Relaxed structures: I-42m Cu2ZnSiTe4(103) on P21/c Ba2TiO4(010)

2 cells of Cu2ZnSiTe4(103) on 2 of Ba2TiO4(010), with [010] along [100]; the film is strained by +3.9% and −3.6% in the plane and −0.4% along its normal. The learned potential PET-MAD placed the film on the substrate, for up to three pairs of terminations. DFT then relaxed up to 6 Å on each side of the interface, with the rest of the substrate held and the rest of the film rigid, and the same atoms of each slab alone.

The interface (40 Ba, 28 Cu, 80 O, 14 Si, 56 Te, 20 Ti and 14 Zn atoms), relaxed in r2SCAN+rVV10:
252
Lattice="6.0955 0 0 -1.2515 20.9567 0 0 0 56" pbc="T T F"
O 0.385 10.224 6.893
O -0.241 20.702 6.893
Ba 1.242 2.204 6.967
Ba 0.616 12.682 6.967
O 2.533 4.056 8.145
Ba 1.255 6.391 8.083
O 1.907 14.535 8.145
Ba 0.63 16.869 8.083
O 4.889 5.83 8.297
O 4.263 16.309 8.297
O 5.377 2.823 8.388
O 4.751 13.302 8.388
Ti 0.965 9.762 8.506
Ti 0.339 20.241 8.506
O 2.451 8.732 8.736
O 1.825 19.21 8.736
Ti 4.248 4.24 8.811
Ti 3.622 14.719 8.811
O 2.009 0.936 9.206
O 1.384 11.414 9.206
Ba 4.633 0.496 9.435
Ba 4.008 10.975 9.435
O -0.347 9.038 9.546
O -0.973 19.516 9.546
O 1.385 5.982 10.532
Ba 4.061 7.257 10.493
O 0.76 16.461 10.532
Ba 3.436 17.735 10.493
Ba 1.416 3.168 10.625
O 4.082 4.382 10.606
Ba 0.791 13.646 10.625
O 3.456 14.86 10.606
O 5.98 1.441 11.943
Ba 0.886 9.657 11.853
O 5.354 11.919 11.943
Ba 0.26 20.136 11.853
O 3.537 9.712 11.99
O 2.911 20.191 11.99
Ti 1.098 6.106 12.3
Ti 0.472 16.584 12.3
O 3.047 1.958 12.408
O 2.421 12.436 12.408
O -0.314 7.197 12.645
O -0.939 17.675 12.645
Ti 4.459 0.866 12.752
Ti 3.833 11.345 12.752
O 0.792 4.468 13.057
O 2.631 6.692 13.098
O 0.166 14.946 13.057
O 2.005 17.171 13.098
Ba 4.205 4.447 13.234
Ba 3.579 14.925 13.234
Ba 1.254 2.08 14.436
Ba 4.216 8.399 14.443
O 0.733 9.768 14.356
Ba 0.628 12.558 14.436
Ba 3.59 18.877 14.443
O 0.107 20.246 14.356
O 4.737 0.71 14.523
O 4.111 11.189 14.523
Ba 1.265 6.032 15.645
Ba 0.639 16.51 15.645
O 2.839 3.786 15.781
O 4.678 6.011 15.822
O 2.213 14.264 15.781
O 4.052 16.489 15.822
Ti 1.011 9.612 16.127
Ti 0.385 20.09 16.127
O 5.783 3.281 16.234
O 5.158 13.76 16.234
O 2.423 8.521 16.472
O 1.797 18.999 16.472
Ti 4.372 4.373 16.579
Ti 3.746 14.851 16.579
O 1.943 0.772 16.884
O -0.521 9.025 16.925
O 1.317 11.25 16.884
O -1.147 19.503 16.925
Ba 4.626 0.793 17.061
Ba 4 11.271 17.061
O 1.376 5.949 18.183
O 0.75 16.428 18.183
Ba 1.481 3.159 18.263
O 4.094 4.529 18.35
Ba 3.989 7.319 18.27
Ba 0.855 13.638 18.263
O 3.468 15.007 18.35
Ba 3.363 17.797 18.27
Ba 0.844 9.686 19.472
Ba 0.218 20.164 19.472
O 5.991 1.453 19.608
O 3.527 9.707 19.649
O 5.365 11.932 19.608
O 2.901 20.185 19.649
Ti 1.098 6.106 19.954
Ti 0.472 16.584 19.954
O 3.047 1.958 20.061
O 2.421 12.436 20.061
O -0.333 7.165 20.287
Ti 4.467 0.877 20.397
Ti 3.838 11.351 20.379
O -0.963 17.629 20.377
O 0.829 4.469 20.709
O 0.149 14.946 20.694
O 2.006 17.162 20.722
Ba 4.295 4.393 20.848
O 2.619 6.664 20.807
Ba 3.552 14.908 20.882
O 0.929 9.628 21.984
O -0.034 20.182 22.037
Ba 4.255 8.455 22.073
O 4.234 11.217 22.12
Ba 0.607 12.557 22.098
Ba 3.36 18.903 22.121
O 4.668 0.807 22.174
Ba 1.418 2.028 22.183
O 2.064 14.517 23.135
Ba 1.49 5.96 23.246
Ba 0.238 16.322 23.329
O 3.144 3.966 23.365
O 4.932 6.209 23.607
O -0.154 3.544 23.718
Ti 1.153 9.604 23.769
O 4.723 14.079 23.796
Ti 0.141 19.978 23.821
O 3.71 16.666 23.913
O 1.298 18.579 24.109
Ti 4.601 4.552 24.231
O 2.453 8.349 24.22
O 1.578 11.284 24.189
O 2.094 0.576 24.341
Ti 3.279 14.985 24.337
O -0.551 9.322 24.393
O 4.517 19.731 24.5
Ba 4.027 11.494 24.577
Ba 4.675 1.122 24.654
Ba 4.611 7.671 25.843
Ba 2.935 18.259 25.947
O 2.128 15.185 25.984
O 4.625 4.907 26.127
Te 2.379 2.585 26.791
Te -0.343 12.9 27.048
Si 1.147 14.875 27.238
Te -0.49 16.825 27.426
Si 3.801 4.481 27.473
Te 2.233 6.454 27.834
Te 4.559 20.88 28.429
Te 2.307 10.586 28.453
Cu -0.031 18.893 28.741
Cu 3.429 8.404 28.891
Zn 1.144 2.075 28.983
Zn 4.003 12.623 28.989
Te 5.488 4.111 29.391
Te 2.412 14.709 29.412
Cu 3.973 16.747 29.495
Cu 0.901 6.071 29.931
Te 5.575 8.149 30.12
Te 2.051 18.501 30.091
Si 0.911 10.234 30.56
Si 3.242 20.661 30.6
Te 2.848 1.619 31.033
Te -0.63 12.186 31.142
Cu 0.761 14.304 31.331
Cu 4.184 3.716 31.511
Te 2.56 5.644 31.789
Te 5.089 16.135 31.765
Zn 0.421 18.256 32.215
Zn 4.04 7.782 32.251
Te 2.334 9.805 32.647
Te 4.756 20.283 32.647
Cu 1.382 1.343 33.063
Cu 3.804 11.822 33.063
Te 5.882 3.31 33.361
Te 2.209 13.789 33.361
Si 1.156 5.366 33.871
Si 3.578 15.845 33.871
Te 5.645 7.31 34.342
Te 1.972 17.788 34.342
Cu 0.9 9.416 34.713
Cu 3.322 19.895 34.713
Te 2.88 0.827 35.057
Te 5.302 11.305 35.057
Zn 4.363 2.943 35.498
Zn 0.69 13.422 35.498
Te 2.624 4.954 35.923
Te 5.046 15.432 35.923
Cu 4.094 6.971 36.339
Cu 0.42 17.449 36.339
Te 2.498 8.938 36.636
Te 4.92 19.416 36.636
Si 1.446 0.515 37.146
Si 3.868 10.994 37.146
Te 5.935 2.459 37.618
Te 2.261 12.937 37.618
Cu 1.189 4.566 37.989
Cu 3.611 15.044 37.989
Te 5.591 6.455 38.333
Te 1.918 16.933 38.333
Zn 0.98 8.571 38.774
Zn 3.402 19.049 38.774
Te 2.913 0.103 39.199
Te 5.335 10.582 39.199
Cu 4.383 2.12 39.615
Cu 0.71 12.598 39.615
Te 2.788 4.087 39.912
Te 5.21 14.566 39.912
Si 4.158 6.143 40.422
Si 0.484 16.621 40.422
Te 2.551 8.086 40.894
Te 4.973 18.565 40.894
Cu 3.901 10.193 41.265
Cu 0.228 20.672 41.265
Te 5.881 1.604 41.609
Te 2.208 12.082 41.609
Zn 1.269 3.72 42.05
Zn 3.691 14.198 42.05
Te 5.625 5.731 42.475
Te 1.952 16.209 42.475
Cu 0.999 7.747 42.891
Cu 3.421 18.226 42.891
Te 5.5 9.715 43.188
Te 1.826 20.193 43.188
Si 4.447 1.292 43.698
Si 0.774 11.771 43.698
Te 2.837 3.239 44.15
Te 5.259 13.717 44.15
Cu 4.198 5.333 44.564
Cu 0.524 15.811 44.564
Te 2.495 7.229 44.902
Te 4.917 17.708 44.902
Zn 3.955 9.37 45.334
Zn 0.282 19.848 45.334
Te 6.023 1.018 45.689
Te 2.35 11.496 45.689
Cu 1.557 2.961 46.38
Cu 3.979 13.439 46.38
Te 5.752 4.829 46.512
Te 2.079 15.307 46.512
Si 0.95 6.96 46.936
Si 3.372 17.439 46.936
Cu 4.133 1.073 47.297
Cu 0.459 11.551 47.297
Te -0.398 9.097 47.352
Te 2.024 19.575 47.352
Zn 3.566 4.551 48.017
Zn -0.108 15.029 48.017
Cu 3.896 7.934 48.431
Cu 0.223 18.412 48.431
Te 2.541 2.337 48.648
Te 4.963 12.816 48.648
Te 2.11 6.492 49.135
Te 4.532 16.971 49.135

The strained slab of I-42m Cu2ZnSiTe4(103) alone (28 Cu, 14 Si, 56 Te and 14 Zn atoms), relaxed in r2SCAN+rVV10:
112
Lattice="6.0955 0 0 -1.2515 20.9567 0 0 0 35.84" pbc="T T F"
Te 2.885 2.409 6.769
Te 5.306 12.892 6.769
Te 2.684 6.449 7.475
Te -0.992 16.929 7.473
Si 3.853 4.328 7.851
Si 0.18 14.81 7.851
Te 2.152 10.448 8.354
Te 4.572 20.926 8.352
Cu 3.561 8.409 8.723
Cu -0.114 18.888 8.722
Zn 1.345 1.944 8.867
Zn 3.767 12.424 8.868
Te -0.234 4.17 9.303
Te 2.188 14.649 9.303
Cu 1.248 6.248 9.619
Cu 3.669 16.727 9.618
Te -0.458 8.103 10.045
Te 1.964 18.583 10.044
Si 0.876 10.203 10.514
Si 3.298 20.682 10.513
Te 2.946 1.666 10.998
Te 5.369 12.145 10.999
Cu 4.327 3.771 11.32
Cu 0.653 14.25 11.32
Te 2.62 5.656 11.702
Te 5.041 16.135 11.701
Zn 4.083 7.789 12.159
Zn 0.409 18.268 12.159
Te 2.346 9.809 12.574
Te 4.768 20.287 12.574
Cu 1.394 1.347 12.99
Cu 3.816 11.825 12.99
Te 5.894 3.314 13.287
Te 2.221 13.793 13.287
Si 1.169 5.37 13.797
Si 3.591 15.848 13.797
Te 5.657 7.313 14.269
Te 1.984 17.792 14.269
Cu 0.912 9.42 14.64
Cu 3.334 19.898 14.64
Te 2.892 0.831 14.984
Te 5.314 11.309 14.984
Zn 4.376 2.947 15.425
Zn 0.702 13.425 15.425
Te 2.636 4.958 15.85
Te 5.058 15.436 15.85
Cu 4.106 6.974 16.266
Cu 0.432 17.453 16.266
Te 2.511 8.942 16.563
Te 4.933 19.42 16.563
Si 1.458 0.519 17.073
Si 3.88 10.997 17.073
Te 5.947 2.463 17.545
Te 2.274 12.941 17.545
Cu 1.202 4.569 17.916
Cu 3.624 15.048 17.916
Te 5.604 6.458 18.26
Te 1.93 16.937 18.26
Zn 0.992 8.575 18.701
Zn 3.414 19.053 18.701
Te 2.926 0.107 19.126
Te 5.348 10.585 19.126
Cu 4.395 2.124 19.542
Cu 0.722 12.602 19.542
Te 2.8 4.091 19.839
Te 5.222 14.569 19.839
Si 4.17 6.147 20.349
Si 0.496 16.625 20.349
Te 2.563 8.09 20.821
Te 4.985 18.569 20.821
Cu 3.913 10.197 21.192
Cu 0.24 20.675 21.192
Te 5.893 1.607 21.535
Te 2.22 12.086 21.535
Zn 1.281 3.724 21.977
Zn 3.703 14.202 21.977
Te 5.637 5.734 22.402
Te 1.964 16.213 22.402
Cu 1.012 7.751 22.818
Cu 3.434 18.23 22.818
Te 5.512 9.718 23.115
Te 1.838 20.197 23.115
Si 4.46 1.296 23.625
Si 0.786 11.774 23.625
Te 2.849 3.243 24.077
Te 5.271 13.721 24.077
Cu 4.21 5.336 24.491
Cu 0.536 15.815 24.491
Te 2.507 7.233 24.828
Te 4.929 17.712 24.828
Zn 3.967 9.374 25.261
Zn 0.294 19.852 25.261
Te -0.06 1.022 25.616
Te 2.362 11.5 25.616
Cu 1.569 2.964 26.307
Cu 3.991 13.443 26.307
Te 5.764 4.832 26.439
Te 2.091 15.311 26.439
Si 0.963 6.964 26.863
Si 3.384 17.442 26.863
Cu 4.145 1.077 27.224
Cu 0.471 11.555 27.224
Te -0.386 9.101 27.279
Te 2.036 19.579 27.279
Zn 3.578 4.555 27.944
Zn -0.096 15.033 27.944
Cu 3.909 7.937 28.358
Cu 0.235 18.416 28.358
Te 2.553 2.341 28.575
Te 4.975 12.819 28.575
Te 2.122 6.496 29.061
Te 4.544 16.974 29.061

The interface (40 Ba, 28 Cu, 80 O, 14 Si, 56 Te, 20 Ti and 14 Zn atoms), relaxed in r2SCAN+rVV10:
252
Lattice="6.0955 0 0 -1.2515 20.9567 0 0 0 56" pbc="T T F"
Ba 1.242 2.204 6.726
O 0.385 10.224 6.652
Ba 0.616 12.682 6.726
O -0.241 20.702 6.652
Ba 1.255 6.391 7.842
Ba 0.63 16.869 7.842
O 2.533 4.056 7.904
O 1.907 14.535 7.904
O 5.377 2.823 8.147
O 4.889 5.83 8.056
O 4.751 13.302 8.147
O 4.263 16.309 8.056
Ti 0.965 9.762 8.265
Ti 0.339 20.241 8.265
O 2.451 8.732 8.496
O 1.825 19.21 8.496
Ti 4.248 4.24 8.57
Ti 3.622 14.719 8.57
O 2.009 0.936 8.965
O 1.384 11.414 8.965
Ba 4.633 0.496 9.194
Ba 4.008 10.975 9.194
O -0.347 9.038 9.305
O -0.973 19.516 9.305
O 1.385 5.982 10.291
Ba 4.061 7.257 10.252
O 0.76 16.461 10.291
Ba 3.436 17.735 10.252
Ba 1.416 3.168 10.384
O 4.082 4.382 10.365
Ba 0.791 13.646 10.384
O 3.456 14.86 10.365
Ba 0.886 9.657 11.612
Ba 0.26 20.136 11.612
O 5.98 1.441 11.702
O 3.537 9.712 11.749
O 5.354 11.919 11.702
O 2.911 20.191 11.749
Ti 1.098 6.106 12.059
Ti 0.472 16.584 12.059
O 3.047 1.958 12.167
O 2.421 12.436 12.167
O -0.314 7.197 12.404
O -0.939 17.675 12.404
Ti 4.459 0.866 12.511
Ti 3.833 11.345 12.511
O 0.792 4.468 12.816
O 0.166 14.946 12.816
O 2.631 6.692 12.857
O 2.005 17.171 12.857
Ba 4.205 4.447 12.993
Ba 3.579 14.925 12.993
O 0.733 9.768 14.115
O 0.107 20.246 14.115
Ba 1.254 2.08 14.195
Ba 4.216 8.399 14.202
Ba 0.628 12.558 14.195
Ba 3.59 18.877 14.202
O 4.737 0.71 14.282
O 4.111 11.189 14.282
Ba 1.265 6.032 15.404
Ba 0.639 16.51 15.404
O 2.839 3.786 15.54
O 2.213 14.264 15.54
O 4.678 6.011 15.581
O 4.052 16.489 15.581
Ti 1.011 9.612 15.886
Ti 0.385 20.09 15.886
O 5.783 3.281 15.993
O 5.158 13.76 15.993
O 2.423 8.521 16.231
O 1.797 18.999 16.231
Ti 4.372 4.373 16.338
Ti 3.746 14.851 16.338
O 1.943 0.772 16.643
O 1.317 11.25 16.643
O -0.521 9.025 16.684
O -1.147 19.503 16.684
Ba 4.626 0.793 16.82
Ba 4 11.271 16.82
O 1.376 5.949 17.942
O 0.75 16.428 17.942
Ba 1.481 3.159 18.022
Ba 3.989 7.319 18.029
Ba 0.855 13.638 18.022
Ba 3.363 17.797 18.029
O 4.094 4.529 18.109
O 3.468 15.007 18.109
Ba 0.844 9.686 19.231
Ba 0.218 20.164 19.231
O 5.991 1.453 19.367
O 3.527 9.707 19.408
O 5.365 11.932 19.367
O 2.901 20.185 19.408
Ti 1.098 6.106 19.713
Ti 0.472 16.584 19.713
O 3.047 1.958 19.82
O 2.421 12.436 19.82
O -0.324 7.192 20.041
O -0.94 17.675 20.042
Ti 4.469 0.881 20.162
Ti 3.837 11.352 20.154
O 0.8 4.476 20.501
O 2.626 6.698 20.487
O 0.182 14.95 20.478
O 1.999 17.134 20.534
Ba 4.235 4.471 20.601
Ba 3.631 14.875 20.597
Ba 4.101 8.408 21.841
O 0.694 9.662 21.826
Ba 3.551 18.897 21.822
O 0.221 20.132 21.811
O 4.808 0.77 21.926
Ba 1.343 1.995 21.934
O 4.094 11.243 21.927
Ba 0.711 12.454 21.919
O 2.996 3.829 22.845
Ba 0.72 16.221 22.942
O 2.424 14.23 22.997
Ba 1.193 5.753 23.147
O 4.16 16.544 23.205
O 4.694 6.133 23.304
Ti 0.853 9.503 23.615
O -0.827 13.9 23.581
Ti 0.394 19.938 23.597
Ti 3.829 14.903 23.912
O 1.582 18.541 23.947
O 5.626 3.536 24.022
Ti 4.148 4.559 24.009
O 2.053 8.137 23.963
O 2.196 0.596 24.147
O 1.463 11.103 24.133
O 5.214 9.274 24.24
O 4.774 19.644 24.202
Ba 3.935 11.591 24.377
Ba 4.725 1.014 24.456
O 3.036 5.239 25.379
Ba 3.501 17.89 25.464
Ba 3.85 7.68 25.619
O 3.486 15.247 25.677
Cu 2.311 4.863 27.042
Cu 4.697 14.772 27.021
Te 0.705 13.522 27.173
Te 4.211 3.11 27.485
Te 0.684 9.332 27.699
Te 3.019 20.01 28.035
Zn -0.537 11.507 28.306
Zn 2.931 1.133 28.508
Te 0.891 5.443 28.948
Te 3.427 15.871 29.015
Cu -0.356 7.625 29.145
Cu 2.115 17.995 29.145
Si 1.916 13.871 29.393
Si 5.588 3.384 29.53
Te 3.385 11.766 29.811
Te 0.905 1.314 30.043
Cu 1.799 9.688 29.997
Cu 4.379 20.096 30.195
Te 3.758 7.941 30.626
Te 0.124 18.329 30.63
Zn 2.398 5.758 31.099
Zn 4.864 16.16 31.178
Te 4.057 3.717 31.536
Te 0.429 14.101 31.481
Cu 4.954 12.11 31.821
Cu 2.607 1.665 31.905
Te 0.532 10.194 32.18
Te 2.957 20.67 32.232
Si 5.251 8.142 32.717
Si 1.577 18.62 32.717
Te 0.762 6.198 33.188
Te 3.184 16.677 33.188
Cu 5.508 4.092 33.559
Cu 1.834 14.57 33.559
Te 1.106 2.203 33.903
Te 3.528 12.681 33.903
Zn 5.717 0.086 34.344
Zn 2.044 10.565 34.344
Te 3.784 8.554 34.769
Te 0.11 19.032 34.769
Cu 2.314 6.537 35.185
Cu 4.736 17.016 35.185
Te 3.909 4.57 35.483
Te 0.235 15.049 35.483
Si 2.539 2.514 35.992
Si 4.961 12.993 35.992
Te 4.146 0.571 36.464
Te 0.472 11.049 36.464
Cu 5.218 8.943 36.835
Cu 1.544 19.421 36.835
Te 0.816 7.054 37.179
Te 3.238 17.532 37.179
Zn 5.428 4.937 37.62
Zn 1.754 15.415 37.62
Te 1.072 2.927 38.045
Te 3.494 13.405 38.045
Cu 5.698 0.91 38.461
Cu 2.024 11.388 38.461
Te 3.619 9.421 38.758
Te -0.054 19.899 38.758
Si 2.25 7.365 39.268
Si 4.672 17.843 39.268
Te 3.856 5.422 39.74
Te 0.183 15.9 39.74
Cu 2.506 3.315 40.111
Cu 4.928 13.793 40.111
Te 4.2 1.426 40.455
Te 0.526 11.904 40.455
Zn 5.138 9.788 40.896
Zn 1.465 20.266 40.896
Te 0.782 7.777 41.321
Te 3.204 18.256 41.321
Cu 5.408 5.761 41.737
Cu 1.734 16.239 41.737
Te 0.908 3.793 42.034
Te 3.33 14.272 42.034
Si 5.633 1.738 42.544
Si 1.96 12.216 42.544
Te 3.566 10.273 43.016
Te -0.107 20.751 43.016
Cu 2.217 8.166 43.387
Cu 4.639 18.644 43.387
Te 3.91 6.277 43.731
Te 0.236 16.755 43.731
Zn 2.426 4.16 44.172
Zn 4.848 14.639 44.172
Te 4.121 2.109 44.578
Te 0.448 12.588 44.578
Cu 2.688 0.055 45.026
Cu 5.11 10.534 45.026
Te 0.678 8.621 45.33
Te 3.1 19.099 45.33
Si 5.36 6.588 45.838
Si 1.687 17.067 45.838
Te 0.722 4.495 46.239
Te 3.144 14.974 46.239
Cu 5.236 2.42 46.904
Cu 1.563 12.898 46.904
Te 1.251 0.764 47.017
Te 3.673 11.242 47.017
Zn 2.35 8.942 47.467
Zn 4.772 19.42 47.467
Cu 2.734 4.876 47.653
Cu 5.156 15.354 47.653
Te 4.058 6.999 47.944
Te 0.384 17.477 47.944
Si 3.529 1.018 48.155
Si -0.145 11.497 48.155
Te 4.032 3.243 49.042
Te 0.359 13.722 49.042
Te 0.687 9.562 49.395
Te 3.109 20.041 49.395

The strained slab of I-42m Cu2ZnSiTe4(103) alone (28 Cu, 14 Si, 56 Te and 14 Zn atoms), relaxed in r2SCAN+rVV10:
112
Lattice="6.0955 0 0 -1.2515 20.9567 0 0 0 35.84" pbc="T T F"
Te 4.413 2.98 6.861
Te 0.739 13.459 6.861
Te 0.752 9.337 7.261
Te 3.174 19.815 7.262
Cu 2.678 4.474 7.603
Cu 5.1 14.954 7.605
Zn 3.103 0.913 7.906
Zn -0.57 11.391 7.906
Te 0.763 5.525 8.619
Te 3.184 16.004 8.62
Cu -0.394 7.808 8.769
Cu 2.027 18.287 8.769
Si 5.64 3.327 9.055
Si 1.966 13.805 9.055
Te 0.993 1.242 9.473
Te 3.414 11.721 9.472
Cu 1.756 9.68 9.582
Cu 4.178 20.159 9.582
Te 3.722 7.917 10.248
Te 0.048 18.395 10.248
Zn 2.41 5.694 10.694
Zn 4.832 16.173 10.694
Te 4.078 3.618 11.074
Te 0.404 14.096 11.074
Cu 2.561 1.605 11.456
Cu 4.983 12.083 11.456
Te 0.531 10.157 11.78
Te 2.953 20.635 11.781
Si 5.245 8.101 12.299
Si 1.571 18.579 12.299
Te 0.756 6.157 12.771
Te 3.178 16.635 12.771
Cu 5.502 4.05 13.142
Cu 1.828 14.529 13.142
Te 1.1 2.161 13.486
Te 3.522 12.64 13.486
Zn 5.711 0.045 13.927
Zn 2.038 10.523 13.927
Te 3.778 8.513 14.352
Te 0.104 18.991 14.352
Cu 2.308 6.496 14.768
Cu 4.73 16.974 14.768
Te 3.903 4.529 15.065
Te 0.23 15.007 15.065
Si 2.533 2.473 15.575
Si 4.955 12.951 15.575
Te 4.14 0.529 16.047
Te 0.466 11.008 16.047
Cu 5.212 8.901 16.418
Cu 1.538 19.38 16.418
Te 0.81 7.012 16.761
Te 3.232 17.491 16.761
Zn 5.422 4.896 17.203
Zn 1.748 15.374 17.203
Te 1.066 2.885 17.628
Te 3.488 13.364 17.628
Cu 5.692 0.868 18.044
Cu 2.018 11.347 18.044
Te 3.613 9.38 18.341
Te -0.06 19.858 18.341
Si 2.244 7.324 18.851
Si 4.666 17.802 18.851
Te 3.85 5.38 19.323
Te 0.177 15.859 19.323
Cu 2.5 3.274 19.694
Cu 4.922 13.752 19.694
Te 4.194 1.385 20.037
Te 0.52 11.863 20.037
Zn 5.132 9.747 20.478
Zn 1.459 20.225 20.478
Te 0.776 7.736 20.903
Te 3.198 18.214 20.903
Cu 5.402 5.719 21.319
Cu 1.728 16.198 21.319
Te 0.902 3.752 21.617
Te 3.324 14.23 21.617
Si 5.628 1.696 22.127
Si 1.954 12.175 22.127
Te 3.56 10.231 22.598
Te -0.113 20.709 22.598
Cu 2.211 8.124 22.969
Cu 4.633 18.603 22.969
Te 3.904 6.235 23.313
Te 0.23 16.714 23.313
Zn 2.42 4.119 23.754
Zn 4.842 14.597 23.754
Te 4.115 2.068 24.161
Te 0.442 12.546 24.161
Cu 2.682 0.014 24.609
Cu 5.104 10.492 24.609
Te 0.672 8.579 24.913
Te 3.094 19.058 24.913
Si 5.354 6.547 25.42
Si 1.681 17.025 25.42
Te 0.716 4.454 25.822
Te 3.138 14.932 25.822
Cu 5.23 2.379 26.487
Cu 1.557 12.857 26.487
Te 1.245 0.723 26.599
Te 3.667 11.201 26.599
Zn 2.344 8.9 27.049
Zn 4.766 19.379 27.049
Cu 2.728 4.835 27.236
Cu 5.15 15.313 27.236
Te 4.052 6.958 27.527
Te 0.378 17.436 27.527
Si 3.523 0.977 27.737
Si -0.151 11.455 27.737
Te 4.026 3.202 28.624
Te 0.353 13.68 28.624
Te 0.681 9.521 28.977
Te 3.103 19.999 28.977
